Relaxed structures: P42/mnm CoGa3(100) on Im-3m W(100)

1 cell of CoGa3(100) on 4 of W(100), with [001] along [001]; the film is strained by +2.5% and −0.6% in the plane and −0.4% along its normal. The learned potential PET-MAD placed the film on the substrate, for up to three pairs of terminations. DFT then relaxed up to 6 Å on each side of the interface, with the rest of the substrate held and the rest of the film rigid, and the same atoms of each slab alone.

The interface (8 Co, 24 Ga and 32 W atoms), relaxed in r2SCAN+rVV10:
64
Lattice="6.3177 0 0 0 6.3177 0 0 0 38.4" pbc="T T F"
W 1.586 1.579 7.53
W 4.745 1.579 7.53
W 1.586 4.738 7.53
W 4.745 4.738 7.53
W 0.002 0.001 8.925
W 3.161 0.001 8.925
W 0.002 3.159 8.925
W 3.161 3.159 8.925
W 1.58 1.579 10.575
W 4.739 1.579 10.575
W 1.58 4.738 10.575
W 4.739 4.738 10.575
W 0 0 12.119
W 3.159 0 12.119
W 0 3.159 12.119
W 3.159 3.159 12.119
W 1.579 1.576 13.722
W 4.741 1.578 13.718
W 1.58 4.736 13.719
W 4.741 4.738 13.72
W 6.31 0.004 15.269
W 0 3.158 15.276
W 3.163 3.152 15.259
W 3.155 6.315 15.256
W 1.572 1.582 16.876
W 4.742 1.569 16.875
W 1.564 4.728 16.852
W 4.755 4.727 16.869
W 3.196 3.17 18.34
W 3.101 6.227 18.335
W 6.27 0.011 18.388
W 0.051 3.247 18.495
Ga 1.69 1.516 19.738
Ga 4.67 1.535 19.767
Ga 4.62 4.803 20.047
Ga 0.962 5.367 20.529
Co 2.432 3.646 20.615
Co 5.605 0.459 21.698
Ga 0.535 2.62 21.65
Ga 3.839 2.423 22.016
Ga 2.449 4.757 22.639
Ga 5.49 4.654 22.703
Ga 0.816 0.573 23.544
Ga 4.15 0.447 23.652
Co 5.586 2.475 23.66
Ga 0.911 3.709 24.806
Co 2.409 5.666 24.79
Ga 3.978 3.722 24.855
Ga 2.432 1.506 25.763
Ga 5.59 1.508 25.765
Co 2.431 3.67 26.684
Ga 0.883 5.65 26.677
Ga 3.952 5.669 26.7
Co 5.59 0.553 27.88
Ga 0.822 2.427 27.914
Ga 4.04 2.435 27.913
Ga 2.419 4.731 28.737
Ga 5.59 4.751 28.834
Co 5.589 2.531 29.725
Ga 0.778 0.672 30.146
Ga 4.08 0.67 30.146
Co 2.429 5.43 30.807
Ga 0.866 3.732 30.922
Ga 3.993 3.738 30.919

The strained slab of P42/mnm CoGa3(100) alone (8 Co and 24 Ga atoms), relaxed in r2SCAN+rVV10:
32
Lattice="6.3177 0 0 0 6.3177 0 0 0 25.6" pbc="T T F"
Ga 5.504 1.272 6.931
Ga 2.913 1.848 7.023
Ga 3.748 5.665 8.126
Ga 0.868 5.388 8.152
Co 2.439 3.717 8.318
Ga 0.772 2.319 9.131
Co 5.606 0.402 9.319
Ga 4.115 2.433 9.343
Ga 5.59 4.57 10.317
Ga 2.45 4.534 10.404
Ga 4.113 0.45 11.246
Ga 0.809 0.497 11.209
Co 5.595 2.4 11.243
Co 2.435 5.626 12.445
Ga 0.873 3.661 12.474
Ga 4.026 3.671 12.504
Ga 2.44 1.473 13.395
Ga 5.598 1.476 13.397
Co 2.439 3.638 14.316
Ga 0.89 5.618 14.309
Ga 3.959 5.637 14.332
Co 5.598 0.521 15.511
Ga 0.83 2.394 15.546
Ga 4.048 2.403 15.545
Ga 2.427 4.698 16.368
Ga 5.598 4.718 16.465
Co 5.597 2.498 17.357
Ga 0.786 0.64 17.777
Ga 4.088 0.637 17.777
Co 2.436 5.397 18.439
Ga 0.874 3.699 18.554
Ga 4.001 3.705 18.55

The interface (8 Co, 24 Ga and 32 W atoms), relaxed in r2SCAN+rVV10:
64
Lattice="6.3177 0 0 0 6.3177 0 0 0 38.4" pbc="T T F"
W 1.586 1.579 7.238
W 4.745 1.579 7.238
W 1.586 4.738 7.238
W 4.745 4.738 7.238
W 0.002 0.001 8.633
W 3.161 0.001 8.633
W 0.002 3.159 8.633
W 3.161 3.159 8.633
W 1.58 1.579 10.283
W 4.739 1.579 10.283
W 1.58 4.738 10.283
W 4.739 4.738 10.283
W 0 0 11.827
W 3.159 0 11.827
W 0 3.159 11.827
W 3.159 3.159 11.827
W 1.581 1.581 13.428
W 4.737 1.579 13.429
W 1.579 4.738 13.428
W 4.736 4.737 13.431
W 6.315 0.001 14.96
W 3.165 3.146 14.982
W 6.317 3.157 14.974
W 3.159 6.312 14.976
W 1.581 1.583 16.573
W 4.722 1.593 16.598
W 1.597 4.729 16.561
W 4.729 4.729 16.584
W 6.311 0.009 17.998
W 3.151 3.075 18.144
W 0.092 3.214 18.103
W 3.102 6.273 18.116
Ga 4.691 4.683 19.477
Ga 4.925 1.514 19.629
Ga 1.577 1.541 19.695
Co 0.437 5.701 20.209
Ga 2.138 4.254 20.371
Co 3.433 2.47 21.118
Ga 3.39 0.2 21.714
Ga 5.628 4.484 21.839
Ga 0.541 0.628 22.104
Ga 1.88 2.816 22.912
Ga 4.832 2.346 23.02
Co 3.561 4.535 23.026
Co 0.371 1.464 24.233
Ga 1.929 5.82 24.186
Ga 5.124 5.847 24.207
Ga 0.369 3.625 25.157
Ga 3.527 3.628 25.158
Ga 5.139 1.444 26.067
Ga 1.887 1.464 26.089
Co 0.369 5.797 26.074
Co 3.527 2.656 27.28
Ga 1.987 4.587 27.297
Ga 5.064 4.586 27.294
Ga 0.362 0.523 28.15
Ga 3.525 0.51 28.243
Co 3.527 4.663 29.107
Ga 4.953 2.706 29.346
Ga 2.099 2.713 29.362
Co 0.368 1.358 30.218
Ga 1.84 5.799 30.36
Ga 5.219 5.787 30.36
Ga 0.349 3.496 31.214

The strained slab of P42/mnm CoGa3(100) alone (8 Co and 24 Ga atoms), relaxed in r2SCAN+rVV10:
32
Lattice="6.3177 0 0 0 6.3177 0 0 0 25.6" pbc="T T F"
Ga 1.836 1.148 7.044
Ga 4.778 4.191 7.089
Ga 5.027 1.258 7.193
Co 0.164 5.845 7.397
Ga 1.988 4.367 7.786
Co 3.403 2.506 8.279
Ga 3.409 0.244 9.21
Ga 0.519 0.707 9.342
Ga 5.924 4.555 9.332
Ga 1.746 2.932 10.133
Ga 4.806 2.399 10.291
Co 3.592 4.507 10.296
Ga 1.856 5.752 11.43
Co 0.355 1.433 11.524
Ga 5.096 5.847 11.513
Ga 0.351 3.595 12.439
Ga 3.51 3.597 12.441
Ga 5.121 1.414 13.349
Ga 1.869 1.434 13.371
Co 0.351 5.767 13.356
Co 3.51 2.626 14.562
Ga 1.969 4.557 14.579
Ga 5.046 4.556 14.576
Ga 0.344 0.493 15.432
Ga 3.508 0.48 15.525
Co 3.509 4.632 16.389
Ga 2.081 2.683 16.644
Ga 4.935 2.676 16.628
Co 0.35 1.328 17.5
Ga 1.822 5.769 17.642
Ga 5.201 5.757 17.642
Ga 0.331 3.466 18.496

The interface (8 Co, 24 Ga and 32 W atoms), relaxed in r2SCAN+rVV10:
64
Lattice="6.3177 0 0 0 6.3177 0 0 0 38.4" pbc="T T F"
W 1.586 1.579 7.22
W 4.745 1.579 7.22
W 1.586 4.738 7.22
W 4.745 4.738 7.22
W 0.002 0.001 8.615
W 3.161 0.001 8.615
W 0.002 3.159 8.615
W 3.161 3.159 8.615
W 1.58 1.579 10.265
W 4.739 1.579 10.265
W 1.58 4.738 10.265
W 4.739 4.738 10.265
W 0 0 11.809
W 3.159 0 11.809
W 0 3.159 11.809
W 3.159 3.159 11.809
W 1.578 1.585 13.41
W 4.74 1.585 13.41
W 1.579 4.742 13.406
W 4.74 4.742 13.406
W 3.16 0.004 14.941
W 0.001 0.003 14.965
W 0.001 3.145 14.96
W 3.16 3.158 14.968
W 1.56 4.731 16.531
W 4.761 4.731 16.53
W 1.562 1.597 16.588
W 4.76 1.597 16.588
W 3.161 6.309 17.934
W 0.003 3.14 18.121
W 3.162 3.387 18.192
W 0.002 6.176 18.198
Ga 1.763 1.487 19.532
Ga 4.562 1.488 19.532
Co 3.164 5.449 19.988
Ga 1.328 4.159 20.3
Ga 5.001 4.161 20.301
Co 0.005 2.225 20.836
Ga 0.007 0.016 21.433
Ga 3.176 0.29 21.873
Ga 1.508 2.414 22.645
Ga 4.821 2.417 22.645
Co 0.004 4.311 22.603
Co 3.164 1.294 23.892
Ga 1.581 5.611 23.858
Ga 4.77 5.63 23.881
Ga 0.005 3.469 24.795
Ga 3.165 3.466 24.793
Ga 1.626 1.242 25.716
Ga 4.663 1.305 25.737
Co 3.167 5.631 25.743
Co 0.011 2.487 26.915
Ga 1.534 4.423 26.952
Ga 4.801 4.432 26.95
Ga 3.164 0.312 27.819
Ga 0.004 0.33 27.888
Co 0.005 4.486 28.793
Ga 1.469 2.509 28.926
Ga 4.856 2.509 28.921
Co 3.165 1.206 29.866
Ga 1.705 5.671 30.048
Ga 4.621 5.675 30.054
Ga 3.176 3.288 30.967
Ga 6.304 3.564 31.186

The strained slab of P42/mnm CoGa3(100) alone (8 Co and 24 Ga atoms), relaxed in r2SCAN+rVV10:
32
Lattice="6.3177 0 0 0 6.3177 0 0 0 25.6" pbc="T T F"
Ga 1.613 1.163 7.036
Ga 4.743 1.165 7.033
Co 3.178 5.79 7.119
Ga 1.5 4.267 7.815
Ga 4.854 4.268 7.819
Co 0.019 2.379 8.188
Ga 0.015 0.181 9.143
Ga 3.184 0.081 9.244
Ga 1.546 2.468 10.027
Ga 4.804 2.467 10.024
Co 0.013 4.357 10.025
Co 3.175 1.266 11.237
Ga 1.612 5.588 11.273
Ga 4.758 5.609 11.295
Ga 0.015 3.439 12.182
Ga 3.175 3.436 12.18
Ga 1.636 1.212 13.104
Ga 4.673 1.275 13.124
Co 3.177 5.601 13.131
Co 0.021 2.457 14.303
Ga 1.543 4.393 14.34
Ga 4.811 4.402 14.338
Ga 3.174 0.282 15.206
Ga 0.014 0.3 15.275
Co 0.015 4.456 16.18
Ga 1.479 2.479 16.313
Ga 4.866 2.479 16.308
Co 3.175 1.176 17.253
Ga 1.715 5.641 17.436
Ga 4.631 5.645 17.441
Ga 3.186 3.258 18.355
Ga 6.314 3.534 18.574
